Hexagonal NaGeAs from first principles

NaGeAs was derived from NaGeP (P63mc; itself a constructed crystal) by replacing P by As.

r2SCAN: meta-GGA DFT (VASP), gave the structure
HSE06: hybrid DFT (VASP), at the r2SCAN geometry

Computing times, on virtual CPUs of a shared Intel Xeon server
Method | k-points | One run
r2SCAN (VASP) | 8×8×2 | not given
r2SCAN+D3(BJ) (GPAW) | 8×8×2 | 2.7 min on 2 CPUs
v2-sregTM (VASP) | 8×8×2 | not given
r2SCANh (VASP) | 5×5×1 | not given
HSE06 (VASP) | 6×6×2 | not given
One run is the wall time to compute the 6-atom cell from scratch, at fixed geometry with those k-points, plus any analysis of its bands, orbitals and charges, which differs between methods. Semilocal runs correct the energies, forces and stresses of HSE06 (VASP) for a coarse k-mesh, and a single run's time leaves them out.

A mobility here is the drift mobility that phonons alone allow, with no impurities, defects or alloy disorder; a Hall mobility can be 0.6 to 2 times that. It is from the Boltzmann equation at the r2SCAN geometry, with bands fitted to a separate HSE06 run and spin–orbit coupling added. The phonons and couplings are PBEsol's, as the program for them takes no meta-GGA. The phonons are adjusted to match the speeds of sound and zone-centre vibrations of r2SCAN (VASP), and PBEsol's permittivity is lowered by a rule tuned to measured ones. In tests with r2SCAN the mobility was 0.7 to 1.2 times the highest measured one for the purest crystals (Si, Ge, GaAs and InP). Across 33 crystals this ratio was typically 1.3, as it was with PBEsol, and between 0.8 and 5 in four cases out of five. A change of under about 10% can be numerical. The HSE06 k-mesh is coarse, which can put its gap about 0.05 eV off.

data_NaGeAs
_symmetry_space_group_name_H-M 'P63mc'
_symmetry_Int_Tables_number 186
_cell_length_a 3.781
_cell_length_b 3.781
_cell_length_c 11.306
_cell_angle_alpha 90
_cell_angle_beta 90
_cell_angle_gamma 120
loop_
_atom_site_label
_atom_site_fract_x
_atom_site_fract_y
_atom_site_fract_z
Na1 0.3333 0.6667 0.0053
As1 0.3333 0.6667 0.314
Ge1 0 0 0.2049

Property | Method and value
Band gap (eV) | r2SCAN gives 0.53, HSE06 gives 0.73
Formation energy (eV/atom) | r2SCAN gives −0.363
Volume per atom (Å³) | r2SCAN gives 23.33
Electron mobility at 300 K (mean over directions), in cm²/(V s) | r2SCAN gives 262

In r2SCAN the gap is indirect; the valence edge is mainly As p and Ge p. All-electron LDA (VWN) in the program FLEUR disagrees on the band gap, giving 0.11 eV. PBEsol in the program Quantum ESPRESSO disagrees on the band gap, giving 0.24 eV.

At 0 K, r2SCAN finds no imaginary vibration at the zone centre.